Relaxed structures: Fm-3m Ca(111) on Cmcm CaAg(010)

4 cells of Ca(111) on 3 of CaAg(010), with [10-1] along [100]; the film is strained by +3.5% and +1.3% in the plane and −0.7% along its normal. The learned potential PET-MAD placed the film on the substrate, for up to three pairs of terminations. DFT then relaxed up to 6 Å on each side of the interface, with the rest of the substrate held and the rest of the film rigid, and the same atoms of each slab alone.

The interface (Ag18Ca34), relaxed in r2SCAN+rVV10:
52
Lattice="3.9794 0 0 0 14.0859 0 0 0 40.32" pbc="T T F"
Ca 0.002 1.175 6.908
Ca 0.002 5.87 6.908
Ca 0.002 10.566 6.908
Ag 1.988 3.523 7.682
Ag 1.988 8.218 7.682
Ag 1.988 12.913 7.682
Ag 1.99 1.174 9.301
Ag 1.99 5.869 9.301
Ag 1.99 10.565 9.301
Ca 3.976 3.521 10.064
Ca 3.976 8.216 10.064
Ca 3.976 12.912 10.064
Ca 1.99 1.174 12.471
Ca 1.99 5.869 12.471
Ca 1.99 10.564 12.471
Ag 0 3.522 13.247
Ag 0 8.217 13.247
Ag 0 12.912 13.247
Ag 0 1.174 14.895
Ag 0 5.869 14.895
Ag 0 10.564 14.895
Ca 1.99 3.522 15.671
Ca 1.99 8.217 15.671
Ca 1.99 12.912 15.671
Ca 3.939 5.87 18.035
Ca 0.014 1.147 18.134
Ca 0.009 10.583 18.148
Ag 1.955 3.496 18.796
Ag 1.947 8.24 18.811
Ag 2.042 12.906 18.912
Ag 1.927 5.866 20.467
Ag 2.011 1.198 20.665
Ag 2.005 10.526 20.7
Ca 3.905 3.609 21.075
Ca 3.896 8.115 21.096
Ca 0.117 12.908 21.229
Ca 2.353 5.808 23.735
Ca 1.166 1.946 23.881
Ca 1.153 9.663 23.964
Ca 2.805 12.863 24.445
Ca 2.96 3.53 26.981
Ca 0.759 7.075 27.03
Ca 0.861 0.059 27.287
Ca 2.93 10.548 27.252
Ca 2.87 1.245 30.298
Ca 0.88 4.766 30.298
Ca 2.87 8.288 30.298
Ca 0.88 11.809 30.298
Ca 0.88 2.461 33.387
Ca 2.869 5.982 33.387
Ca 0.88 9.504 33.387
Ca 2.869 13.025 33.387

The strained slab of Fm-3m Ca(111) alone (Ca16), relaxed in r2SCAN+rVV10:
16
Lattice="3.9794 0 0 0 14.0859 0 0 0 22.4" pbc="T T F"
Ca 0.862 2.331 6.527
Ca 2.857 5.85 6.526
Ca 0.865 9.371 6.526
Ca 2.852 12.894 6.526
Ca 0.875 0.022 9.618
Ca 2.861 3.544 9.616
Ca 0.877 7.065 9.617
Ca 2.867 10.586 9.617
Ca 2.861 1.228 12.786
Ca 0.871 4.75 12.786
Ca 2.861 8.271 12.786
Ca 0.871 11.792 12.786
Ca 0.871 2.444 15.874
Ca 2.861 5.965 15.874
Ca 0.871 9.487 15.874
Ca 2.861 13.008 15.874
